Relaxed structures from a DFT study of these cases:
- the reaction O-H* + MoO2Cl2 → O-MoO2Cl* + HCl at a full inhibitor layer of aniline (bound by aniline + OH* → C6H6N* + H2O; 4.5 per nm²), less one molecule per cell, on amorphous Al2O3 with 7.2 OH per nm²
- MoO2Cl2 adsorbed on a full inhibitor layer of aniline (bound by aniline + OH* → C6H6N* + H2O; 4.5 per nm²), less one molecule per cell, on amorphous Al2O3 with 7.2 OH per nm²
- the reaction [C6H5N]H* + MoO2Cl2 → [C6H5N]MoO2Cl* + HCl at a full inhibitor layer of aniline (bound by aniline + OH* → C6H6N* + H2O; 4.5 per nm²), less one molecule per cell, on amorphous Al2O3 with 7.2 OH per nm²
- the reaction O-H* + MoO2Cl2 → O-MoO2Cl* + HCl at a full inhibitor layer of aniline (bound by aniline + OH* → C6H6N* + H2O; 4.5 per nm²) on amorphous Al2O3 with 7.2 OH per nm²
- the reaction [C6H6N]* + MoO2Cl2 → Cl* + [C6H6N]MoO2Cl at a full inhibitor layer of aniline (bound by aniline + OH* → C6H6N* + H2O; 4.5 per nm²) on amorphous Al2O3 with 7.2 OH per nm²
- MoO2Cl2 adsorbed on a full inhibitor layer of aniline (bound by aniline + OH* → C6H6N* + H2O; 4.5 per nm²) on amorphous Al2O3 with 7.2 OH per nm²

They can include metastable forms and reference structures, such as a clean host or a free molecule. Learned potentials proposed many of the starting structures, and made any amorphous part.

A slab (Al36C24Cl2H34MoN4O59), relaxed in r2SCAN+rVV10 with the first 52 atoms held:
160
Lattice="10.3634 0 0 -0.0736 10.699 0 0 0 32.5" pbc="T T F"
H 0.559 4.656 6
H 9.607 0.713 6.199
H 5.632 10.403 6.731
O 0.467 5.129 6.829
O 9.748 10.666 6.761
H 9.216 6.821 7.071
O 5.081 10.394 7.52
H 5.85 3.325 7.611
H 1.074 0.032 7.696
O 8.667 6.339 7.703
O 9.895 2.857 7.856
O 7.309 9.059 7.923
O 7.394 1.112 8.008
O 5.21 2.731 8.013
O 2.407 3.369 8.13
Al 9.449 4.684 8.081
Al 1.776 5.05 8.104
O 2.843 6.349 8.106
Al 8.641 10.293 8.097
O 1.708 0.529 8.281
Al 1.059 2.227 8.485
Al 5.694 1.061 8.626
O 7.882 4.029 8.639
O 9.609 8.793 8.656
Al 8.473 2.212 8.85
Al 5.698 9.097 8.78
Al 8.071 7.672 8.858
O 3.776 9.044 9.201
Al 3.864 3.176 9.336
O 0.419 4.942 9.326
O 9.387 0.712 9.424
Al 3.141 7.388 9.432
O 4.031 1.361 9.509
O 6.329 7.542 9.528
Al 2.936 10.63 9.5
O 5.972 10.427 9.972
Al 6.879 4.149 10.114
O 0.801 2.328 10.245
O 5.134 4.168 10.174
Al 10.305 8.272 10.16
O 1.593 7.613 10.329
O 9.011 7.104 10.36
O 7.605 2.534 10.503
O 2.728 4.054 10.619
Al 0.226 0.58 10.739
O 4.096 6.629 10.674
Al 0.954 4.024 10.781
O 1.936 10.629 10.955
O 7.274 5.504 11.122
Al 5.875 6.843 11.183
O 9.971 9.604 11.252
Al 4.009 4.947 11.604
Al 5.856 10.12 11.639
Al 8.893 5.92 11.716
O 10.056 4.53 11.945
Al 8.017 1.807 12.089
Al 2.024 7.289 12.073
O 9.725 1.28 12.24
O 6.372 8.477 12.212
O 4.38 10.581 12.529
O 6.862 0.552 12.583
O 2.496 5.661 12.558
O 5.24 5.957 12.601
O 0.308 7.425 12.632
Al 2.545 10.407 12.675
O 4.496 3.564 12.771
Al 10.127 9.123 12.894
O 2.758 8.564 13.063
O 7.651 3.105 13.194
O 2.325 1.409 13.381
O 8.636 5.916 13.519
O 0.891 10.233 13.541
Al 6.029 3.386 13.736
Al 0.351 1.195 13.78
Al 3.546 2.529 13.815
Al 9.637 4.331 13.843
Al 7.136 8.551 13.885
Al 5.469 0.225 14.028
O 8.876 8.586 13.957
Al 2.274 5.41 14.287
Al 5.192 6.179 14.301
O 0.171 2.861 14.377
Al 9.975 7.001 14.369
O 5.128 1.907 14.491
O 0.57 5.472 14.519
O 2.626 3.729 14.792
O 3.54 6.567 14.845
O 6.551 7.173 14.758
O 6.789 10.067 14.838
H 1.692 3.362 14.895
O 6.025 4.719 14.876
Al 2.907 8.322 14.948
O 4.235 9.722 14.948
O 1.045 7.969 15.113
O 9.489 0.799 15.155
O 8.651 4.166 15.424
Al 7.592 5.624 15.355
H 4.632 9.537 15.821
Al 8.118 0.013 15.939
H 6.865 1.995 15.897
Al 9.342 2.558 15.856
O 8.986 6.812 15.911
H 1.942 1.376 16.129
H 0.965 8.104 16.067
N 7.568 1.738 16.594
H 9.465 6.419 16.66
H 5.327 3.143 16.844
H 2.416 5.926 16.846
N 2.91 8.585 16.829
O 6.901 6.025 17.117
H 9.36 8.981 17.095
H 3.027 9.539 17.146
H 4.043 0.666 17.169
C 2.085 1.523 17.196
O 5.967 8.578 17.167
N 8.453 9.395 17.306
N 0.005 2.785 17.362
C 3.263 1.097 17.791
C 7.098 2.384 17.793
C 5.911 3.114 17.756
C 2.388 6.407 17.814
C 1.102 2.206 17.943
Mo 7.136 7.569 17.891
C 2.637 7.786 17.923
H 9.903 3.389 18.032
H 0.322 9.793 18.745
C 8.535 9.896 18.651
H 4.545 4.377 18.814
H 1.979 4.566 18.802
H 6.404 10.175 18.846
C 5.47 3.814 18.87
C 2.15 5.626 18.934
Cl 9.263 6.907 18.874
H 8.758 1.806 19.032
C 7.839 2.371 18.975
C 3.487 1.254 19.154
C 2.61 8.335 19.222
C 1.33 2.319 19.332
H 2.805 9.397 19.341
C 9.772 9.999 19.293
C 7.36 10.171 19.354
H 4.426 0.948 19.599
Cl 6.079 7.2 19.849
C 2.494 1.854 19.921
H 0.579 2.819 19.937
C 6.208 3.796 20.045
C 7.392 3.073 20.088
C 2.143 6.18 20.207
C 2.371 7.549 20.335
C 9.825 10.325 20.634
C 7.425 10.463 20.712
H 5.866 4.345 20.913
H 2.639 1.986 20.987
H 7.981 3.043 20.998
H 1.957 5.562 21.077
H 0.426 10.401 21.119
H 2.369 8.01 21.317
H 6.508 10.659 21.254
C 8.649 10.531 21.356
H 8.769 0.064 22.413

A slab (Al36C24Cl2H34MoN4O59), relaxed in r2SCAN+rVV10 with the first 52 atoms held:
160
Lattice="10.3634 0 0 -0.0736 10.699 0 0 0 32.5" pbc="T T F"
H 0.559 4.656 6
H 9.607 0.713 6.199
H 5.632 10.403 6.731
O 0.467 5.129 6.829
O 9.748 10.666 6.761
H 9.216 6.821 7.071
O 5.081 10.394 7.52
H 5.85 3.325 7.611
H 1.074 0.032 7.696
O 8.667 6.339 7.703
O 9.895 2.857 7.856
O 7.309 9.059 7.923
O 7.394 1.112 8.008
O 5.21 2.731 8.013
O 2.407 3.369 8.13
Al 9.449 4.684 8.081
Al 1.776 5.05 8.104
O 2.843 6.349 8.106
Al 8.641 10.293 8.097
O 1.708 0.529 8.281
Al 1.059 2.227 8.485
Al 5.694 1.061 8.626
O 7.882 4.029 8.639
O 9.609 8.793 8.656
Al 8.473 2.212 8.85
Al 5.698 9.097 8.78
Al 8.071 7.672 8.858
O 3.776 9.044 9.201
Al 3.864 3.176 9.336
O 0.419 4.942 9.326
O 9.387 0.712 9.424
Al 3.141 7.388 9.432
O 4.031 1.361 9.509
O 6.329 7.542 9.528
Al 2.936 10.63 9.5
O 5.972 10.427 9.972
Al 6.879 4.149 10.114
O 0.801 2.328 10.245
O 5.134 4.168 10.174
Al 10.305 8.272 10.16
O 1.593 7.613 10.329
O 9.011 7.104 10.36
O 7.605 2.534 10.503
O 2.728 4.054 10.619
Al 0.226 0.58 10.739
O 4.096 6.629 10.674
Al 0.954 4.024 10.781
O 1.936 10.629 10.955
O 7.274 5.504 11.122
Al 5.875 6.843 11.183
O 9.971 9.604 11.252
Al 4.009 4.947 11.604
Al 5.86 10.111 11.639
Al 8.897 5.921 11.707
O 10.066 4.536 11.956
Al 8.002 1.805 12.09
Al 2 7.282 12.079
O 9.722 1.301 12.226
O 6.358 8.46 12.222
O 4.373 10.567 12.509
O 6.86 0.543 12.584
O 2.485 5.656 12.562
O 5.25 5.953 12.61
O 0.29 7.425 12.654
Al 2.538 10.405 12.679
O 4.474 3.584 12.788
Al 10.103 9.126 12.896
O 2.737 8.556 13.062
O 7.598 3.11 13.168
O 2.311 1.418 13.352
O 8.63 5.908 13.508
O 0.878 10.231 13.541
Al 6.001 3.386 13.747
Al 0.345 1.201 13.761
Al 3.518 2.539 13.817
Al 9.711 4.326 13.837
Al 7.099 8.551 13.908
O 8.843 8.581 13.947
Al 5.417 0.239 14.022
Al 2.27 5.414 14.301
Al 5.17 6.185 14.307
O 0.22 2.864 14.401
Al 9.964 7.025 14.431
O 5.1 1.924 14.49
O 0.567 5.498 14.529
O 2.618 3.737 14.805
O 3.524 6.584 14.823
O 6.523 7.168 14.811
O 6.687 10.043 14.832
H 1.679 3.362 14.902
O 6.042 4.738 14.905
Al 2.879 8.338 14.935
O 4.06 9.871 14.932
O 9.415 0.829 15.044
Al 7.669 5.629 15.113
O 1.016 7.995 15.174
O 8.652 4.147 15.352
Al 9.286 2.532 15.829
Al 8.087 0.013 15.868
H 6.772 2.087 15.917
O 8.895 6.738 15.926
H 4.307 9.763 15.87
H 1.85 1.364 16.11
H 0.928 7.977 16.139
H 8.598 7.58 16.328
N 7.5 1.726 16.53
N 3.048 8.514 16.815
H 4.014 0.785 17.097
H 5.803 3.682 17.137
H 3.917 5.977 17.081
H 2.729 9.426 17.14
N 8.444 9.42 17.089
C 2.006 1.514 17.175
N 10.194 2.59 17.422
H 9.41 9.366 17.398
H 5.899 10.115 17.585
C 3.225 1.161 17.741
C 2.615 7.563 17.736
C 7.141 2.157 17.847
C 3.115 6.247 17.752
C 0.991 2.109 17.955
C 6.262 3.23 18.011
H 9.649 3.044 18.147
C 7.589 8.864 18.059
C 6.264 9.293 18.196
H 3.012 4.293 18.615
C 2.625 5.306 18.645
C 1.641 7.892 18.696
H 1.266 8.912 18.723
H 9.054 7.475 18.791
H 8.402 0.74 18.86
C 8.037 7.835 18.9
C 7.715 1.569 18.975
C 3.474 1.322 19.1
C 5.421 8.72 19.138
H 4.401 9.075 19.224
C 1.244 2.222 19.342
C 5.975 3.719 19.279
H 5.301 4.56 19.385
H 4.438 1.067 19.52
C 1.655 5.647 19.584
C 1.183 6.953 19.61
C 7.192 7.267 19.842
C 2.457 1.848 19.894
H 0.466 2.64 19.973
C 5.876 7.703 19.968
O 10.052 10.122 19.952
C 7.417 2.059 20.24
H 1.288 4.911 20.286
H 0.436 7.237 20.344
C 6.553 3.137 20.4
H 7.563 6.466 20.471
H 5.211 7.255 20.696
H 2.619 1.987 20.957
H 7.873 1.596 21.108
H 6.33 3.517 21.39
Mo 0.151 10.181 21.568
Cl 2.317 9.639 21.829
O 10.288 1.039 22.124
Cl 9.223 8.741 22.713

A slab (Al36C24H34N4O57), relaxed in r2SCAN+rVV10 with the first 52 atoms held:
155
Lattice="10.3634 0 0 -0.0736 10.699 0 0 0 30" pbc="T T F"
H 0.559 4.656 6
H 9.607 0.713 6.199
H 5.632 10.403 6.731
O 0.467 5.129 6.829
O 9.748 10.666 6.761
H 9.216 6.821 7.071
O 5.081 10.394 7.52
H 5.85 3.325 7.611
H 1.074 0.032 7.696
O 8.667 6.339 7.703
O 9.895 2.857 7.856
O 7.309 9.059 7.923
O 7.394 1.112 8.008
O 5.21 2.731 8.013
O 2.407 3.369 8.13
Al 9.449 4.684 8.081
Al 1.776 5.05 8.104
O 2.843 6.349 8.106
Al 8.641 10.293 8.097
O 1.708 0.529 8.281
Al 1.059 2.227 8.485
Al 5.694 1.061 8.626
O 7.882 4.029 8.639
O 9.609 8.793 8.656
Al 8.473 2.212 8.85
Al 5.698 9.097 8.78
Al 8.071 7.672 8.858
O 3.776 9.044 9.201
Al 3.864 3.176 9.336
O 0.419 4.942 9.326
O 9.387 0.712 9.424
Al 3.141 7.388 9.432
O 4.031 1.361 9.509
O 6.329 7.542 9.528
Al 2.936 10.63 9.5
O 5.972 10.427 9.972
Al 6.879 4.149 10.114
O 0.801 2.328 10.245
O 5.134 4.168 10.174
Al 10.305 8.272 10.16
O 1.593 7.613 10.329
O 9.011 7.104 10.36
O 7.605 2.534 10.503
O 2.728 4.054 10.619
Al 0.226 0.58 10.739
O 4.096 6.629 10.674
Al 0.954 4.024 10.781
O 1.936 10.629 10.955
O 7.274 5.504 11.122
Al 5.875 6.843 11.183
O 9.971 9.604 11.252
Al 4.009 4.947 11.604
Al 5.862 10.102 11.639
Al 8.899 5.929 11.712
O 10.069 4.541 11.961
Al 7.996 1.802 12.089
Al 1.994 7.287 12.081
O 9.721 1.317 12.209
O 6.36 8.452 12.22
O 4.373 10.547 12.514
O 6.861 0.529 12.593
O 2.491 5.663 12.557
O 5.239 5.951 12.615
O 0.278 7.415 12.645
Al 2.531 10.398 12.682
O 4.468 3.574 12.774
Al 10.103 9.12 12.899
O 2.72 8.552 13.086
O 7.578 3.109 13.153
O 2.307 1.418 13.331
O 8.627 5.911 13.518
O 0.864 10.247 13.536
Al 0.339 1.221 13.739
Al 5.987 3.375 13.735
Al 3.512 2.533 13.803
Al 9.725 4.339 13.842
Al 7.096 8.528 13.914
O 8.835 8.57 13.939
Al 5.419 0.222 14.021
Al 2.275 5.409 14.284
Al 5.147 6.176 14.315
O 0.25 2.883 14.405
Al 9.947 7.033 14.444
O 5.087 1.907 14.479
O 0.578 5.516 14.53
H 1.656 3.361 14.846
O 2.613 3.735 14.783
O 6.51 7.143 14.795
O 6.018 4.718 14.901
O 3.505 6.585 14.86
O 4.051 9.849 14.944
O 6.684 10.017 14.852
O 9.372 0.882 14.972
Al 2.838 8.339 14.982
Al 7.64 5.6 15.096
O 0.969 8.036 15.157
O 8.637 4.121 15.332
Al 8.097 0.034 15.837
Al 9.267 2.529 15.826
H 6.767 2.105 15.872
O 8.864 6.694 15.893
H 4.288 9.837 15.884
H 1.848 1.527 16.025
H 0.784 8.351 16.052
N 7.468 1.724 16.504
H 2.213 5.937 16.772
H 9.102 6.719 16.828
N 2.918 8.563 16.863
H 4.033 0.925 16.951
C 1.99 1.54 17.1
H 5.642 3.562 17.088
N 8.76 9.669 17.101
H 2.988 9.509 17.225
H 6.205 8.948 17.28
H 9.723 9.892 17.33
N 10.145 2.513 17.435
C 3.218 1.165 17.628
C 7.024 2.083 17.814
C 2.22 6.38 17.757
C 0.951 2.001 17.933
C 2.567 7.733 17.922
C 6.876 8.381 17.919
C 8.248 8.689 17.928
C 6.073 3.095 17.968
H 9.558 2.836 18.197
H 1.637 4.537 18.661
H 5.305 7.135 18.656
C 6.37 7.345 18.688
H 8.284 0.681 18.847
C 1.889 5.576 18.839
C 9.085 7.931 18.766
H 10.149 8.155 18.812
C 3.442 1.142 18.999
C 7.557 1.475 18.955
C 5.656 3.488 19.232
C 2.544 8.235 19.239
C 1.186 1.943 19.325
H 4.896 4.256 19.324
H 4.408 0.86 19.396
H 2.797 9.278 19.402
C 7.211 6.592 19.505
C 8.567 6.898 19.54
C 2.399 1.522 19.84
H 0.395 2.268 19.995
H 6.818 5.783 20.105
C 1.885 6.087 20.131
C 7.142 1.885 20.217
H 9.241 6.332 20.172
C 2.211 7.429 20.315
C 6.2 2.897 20.365
H 2.541 1.506 20.915
H 1.634 5.455 20.974
H 7.562 1.401 21.091
H 2.207 7.857 21.311
H 5.876 3.205 21.352

A slab (Al36C24Cl2H34MoN4O59), relaxed in r2SCAN+rVV10 with the first 52 atoms held:
160
Lattice="10.3634 0 0 -0.0736 10.699 0 0 0 32.5" pbc="T T F"
H 0.559 4.656 6
H 9.607 0.713 6.199
H 5.632 10.403 6.731
O 0.467 5.129 6.829
O 9.748 10.666 6.761
H 9.216 6.821 7.071
O 5.081 10.394 7.52
H 5.85 3.325 7.611
H 1.074 0.032 7.696
O 8.667 6.339 7.703
O 9.895 2.857 7.856
O 7.309 9.059 7.923
O 7.394 1.112 8.008
O 5.21 2.731 8.013
O 2.407 3.369 8.13
Al 9.449 4.684 8.081
Al 1.776 5.05 8.104
O 2.843 6.349 8.106
Al 8.641 10.293 8.097
O 1.708 0.529 8.281
Al 1.059 2.227 8.485
Al 5.694 1.061 8.626
O 7.882 4.029 8.639
O 9.609 8.793 8.656
Al 8.473 2.212 8.85
Al 5.698 9.097 8.78
Al 8.071 7.672 8.858
O 3.776 9.044 9.201
Al 3.864 3.176 9.336
O 0.419 4.942 9.326
O 9.387 0.712 9.424
Al 3.141 7.388 9.432
O 4.031 1.361 9.509
O 6.329 7.542 9.528
Al 2.936 10.63 9.5
O 5.972 10.427 9.972
Al 6.879 4.149 10.114
O 0.801 2.328 10.245
O 5.134 4.168 10.174
Al 10.305 8.272 10.16
O 1.593 7.613 10.329
O 9.011 7.104 10.36
O 7.605 2.534 10.503
O 2.728 4.054 10.619
Al 0.226 0.58 10.739
O 4.096 6.629 10.674
Al 0.954 4.024 10.781
O 1.936 10.629 10.955
O 7.274 5.504 11.122
Al 5.875 6.843 11.183
O 9.971 9.604 11.252
Al 4.009 4.947 11.604
Al 5.876 10.106 11.641
Al 8.889 5.923 11.711
O 10.062 4.533 11.948
Al 8.009 1.803 12.092
Al 2.01 7.279 12.081
O 9.727 1.299 12.221
O 6.354 8.442 12.217
O 4.376 10.548 12.501
O 6.87 0.541 12.589
O 2.502 5.661 12.58
O 5.248 5.959 12.619
O 4.523 3.565 12.739
O 0.302 7.451 12.651
Al 2.535 10.387 12.687
Al 10.098 9.143 12.893
O 2.747 8.547 13.071
O 7.654 3.081 13.232
O 2.293 1.418 13.308
O 8.636 5.934 13.497
O 0.873 10.233 13.565
Al 0.351 1.217 13.745
Al 3.532 2.523 13.729
Al 6.025 3.39 13.745
Al 9.668 4.368 13.832
Al 7.088 8.479 13.898
O 8.824 8.627 13.925
Al 5.379 0.212 14.027
Al 2.272 5.412 14.327
Al 5.176 6.145 14.324
O 0.173 2.872 14.422
Al 9.954 7.02 14.372
O 5.092 1.909 14.455
O 0.566 5.499 14.517
O 2.588 3.691 14.681
H 1.629 3.336 14.751
O 6.629 9.97 14.817
O 6.021 4.702 14.918
O 3.536 6.579 14.864
O 6.494 7.156 14.88
O 3.941 9.947 14.928
O 9.386 0.848 15.02
Al 2.882 8.322 14.95
O 1.045 7.982 15.181
O 8.677 4.202 15.396
Al 7.584 5.655 15.454
H 6.647 1.943 15.773
Al 9.139 2.519 15.76
Al 7.988 10.654 15.773
O 8.962 6.845 15.869
H 4.026 9.943 15.903
H 0.969 7.775 16.124
H 8.749 7.689 16.323
N 7.378 1.647 16.417
H 1.402 1.679 16.427
N 3.016 8.571 16.868
H 9.758 9.616 16.918
H 5.141 3.014 16.999
H 5.213 7.036 17.023
N 8.75 9.49 16.966
H 2.278 9.189 17.198
O 7.432 5.303 17.284
Cl 2.374 4.651 17.369
C 1.358 1.583 17.507
N 9.707 2.944 17.533
H 3.16 0.434 17.609
C 6.81 1.853 17.719
H 6.284 8.998 17.831
C 5.61 2.557 17.864
C 4.565 6.98 17.889
C 3.402 7.763 17.93
Mo 8.877 4.609 18.072
C 2.345 0.875 18.17
C 0.338 2.245 18.218
H 2.216 5.645 18.192
O 10.091 5.756 18.25
C 8.382 9.14 18.273
C 7.045 8.914 18.601
H 8.379 0.827 18.767
C 7.431 1.337 18.855
H 5.815 5.567 18.87
C 4.912 6.157 18.947
H 0.013 9.276 19.047
C 5.025 2.688 19.116
C 2.622 7.685 19.102
H 4.095 3.236 19.204
H 1.708 8.264 19.164
C 9.343 9.046 19.284
C 2.334 0.768 19.558
C 0.348 2.139 19.618
C 6.682 8.615 19.905
H 3.113 0.213 20.065
C 6.83 1.455 20.1
C 4.132 6.087 20.096
H 5.636 8.463 20.139
C 5.619 2.12 20.236
H 9.923 2.611 20.188
Cl 8.146 4.476 20.203
C 2.984 6.866 20.167
C 1.327 1.404 20.272
C 8.98 8.72 20.582
H 4.419 5.44 20.916
C 7.643 8.504 20.903
H 7.323 1.02 20.962
H 2.346 6.831 21.044
H 5.151 2.215 21.209
H 9.745 8.65 21.347
H 1.297 1.33 21.353
H 7.354 8.257 21.917

A slab (Al36C24ClH33MoN4O59), relaxed in r2SCAN+rVV10 with the first 52 atoms held:
158
Lattice="10.3634 0 0 -0.0736 10.699 0 0 0 32.5" pbc="T T F"
H 0.559 4.656 6
H 9.607 0.713 6.199
H 5.632 10.403 6.731
O 0.467 5.129 6.829
O 9.748 10.666 6.761
H 9.216 6.821 7.071
O 5.081 10.394 7.52
H 5.85 3.325 7.611
H 1.074 0.032 7.696
O 8.667 6.339 7.703
O 9.895 2.857 7.856
O 7.309 9.059 7.923
O 7.394 1.112 8.008
O 5.21 2.731 8.013
O 2.407 3.369 8.13
Al 9.449 4.684 8.081
Al 1.776 5.05 8.104
O 2.843 6.349 8.106
Al 8.641 10.293 8.097
O 1.708 0.529 8.281
Al 1.059 2.227 8.485
Al 5.694 1.061 8.626
O 7.882 4.029 8.639
O 9.609 8.793 8.656
Al 8.473 2.212 8.85
Al 5.698 9.097 8.78
Al 8.071 7.672 8.858
O 3.776 9.044 9.201
Al 3.864 3.176 9.336
O 0.419 4.942 9.326
O 9.387 0.712 9.424
Al 3.141 7.388 9.432
O 4.031 1.361 9.509
O 6.329 7.542 9.528
Al 2.936 10.63 9.5
O 5.972 10.427 9.972
Al 6.879 4.149 10.114
O 0.801 2.328 10.245
O 5.134 4.168 10.174
Al 10.305 8.272 10.16
O 1.593 7.613 10.329
O 9.011 7.104 10.36
O 7.605 2.534 10.503
O 2.728 4.054 10.619
Al 0.226 0.58 10.739
O 4.096 6.629 10.674
Al 0.954 4.024 10.781
O 1.936 10.629 10.955
O 7.274 5.504 11.122
Al 5.875 6.843 11.183
O 9.971 9.604 11.252
Al 4.009 4.947 11.604
Al 5.876 10.112 11.643
Al 8.894 5.92 11.708
O 10.06 4.527 11.946
Al 8.011 1.811 12.096
Al 2.006 7.284 12.072
O 9.727 1.298 12.225
O 6.348 8.444 12.217
O 4.376 10.563 12.499
O 6.865 0.557 12.586
O 2.484 5.657 12.558
O 5.246 5.957 12.62
O 0.301 7.447 12.648
Al 2.541 10.398 12.686
O 4.505 3.578 12.776
Al 10.1 9.142 12.893
O 2.749 8.549 13.058
O 2.297 1.434 13.338
O 7.66 3.086 13.252
O 8.636 5.927 13.49
O 0.883 10.234 13.551
Al 0.357 1.213 13.747
Al 3.525 2.542 13.787
Al 6.025 3.391 13.767
Al 9.641 4.364 13.837
Al 7.079 8.473 13.9
O 8.817 8.626 13.917
Al 5.377 0.219 14.029
Al 2.254 5.417 14.29
Al 5.166 6.143 14.326
O 0.148 2.869 14.411
Al 9.94 7.012 14.368
O 5.094 1.915 14.485
O 0.555 5.488 14.526
H 1.64 3.367 14.825
O 2.589 3.723 14.767
O 3.511 6.568 14.845
O 6.631 9.975 14.805
O 6.012 4.704 14.94
O 6.477 7.156 14.89
Al 2.869 8.324 14.929
O 3.947 9.948 14.917
O 9.414 0.811 15.037
O 1.03 7.978 15.162
O 8.674 4.202 15.44
Al 7.559 5.656 15.512
Al 9.15 2.492 15.75
Al 8 10.622 15.77
H 6.644 1.929 15.875
O 8.94 6.851 15.855
H 4.068 9.873 15.89
H 0.959 7.816 16.114
H 1.555 1.85 16.273
H 8.721 7.702 16.301
N 7.422 1.615 16.453
N 3.046 8.567 16.825
H 4.962 6.708 16.978
N 8.627 9.403 16.988
H 9.636 9.475 17.089
H 2.414 9.29 17.163
C 1.552 1.719 17.347
H 5.221 2.903 17.263
O 7.476 5.309 17.331
H 3.392 0.631 17.352
N 9.81 2.929 17.472
H 6.016 9.215 17.543
C 6.968 1.768 17.805
C 4.262 6.69 17.802
C 3.239 7.647 17.855
C 2.575 1.012 17.953
Mo 9.007 4.612 17.978
O 10.269 5.714 18.043
C 0.516 2.293 18.107
C 5.774 2.438 18.074
C 8.056 8.968 18.197
C 6.669 8.938 18.367
H 8.633 0.728 18.677
H 5.317 5.13 18.788
C 4.475 5.809 18.848
C 7.694 1.228 18.867
C 2.452 7.686 19.018
H 1.674 8.439 19.098
H 9.946 8.551 19.128
C 2.584 0.816 19.331
C 8.87 8.564 19.26
C 5.297 2.519 19.377
C 0.559 2.121 19.5
H 4.364 3.035 19.562
C 6.121 8.567 19.586
H 5.044 8.557 19.703
H 3.385 0.254 19.795
C 3.671 5.842 19.983
C 1.57 1.38 20.095
H 10.129 2.537 20.106
C 2.66 6.795 20.061
C 7.206 1.3 20.161
Cl 8.423 4.469 20.155
C 5.999 1.937 20.423
C 8.314 8.179 20.471
C 6.935 8.191 20.647
H 3.849 5.159 20.805
H 2.026 6.848 20.939
H 7.773 0.843 20.963
H 1.561 1.242 21.169
H 8.966 7.865 21.278
H 5.616 1.992 21.435
H 6.497 7.89 21.591
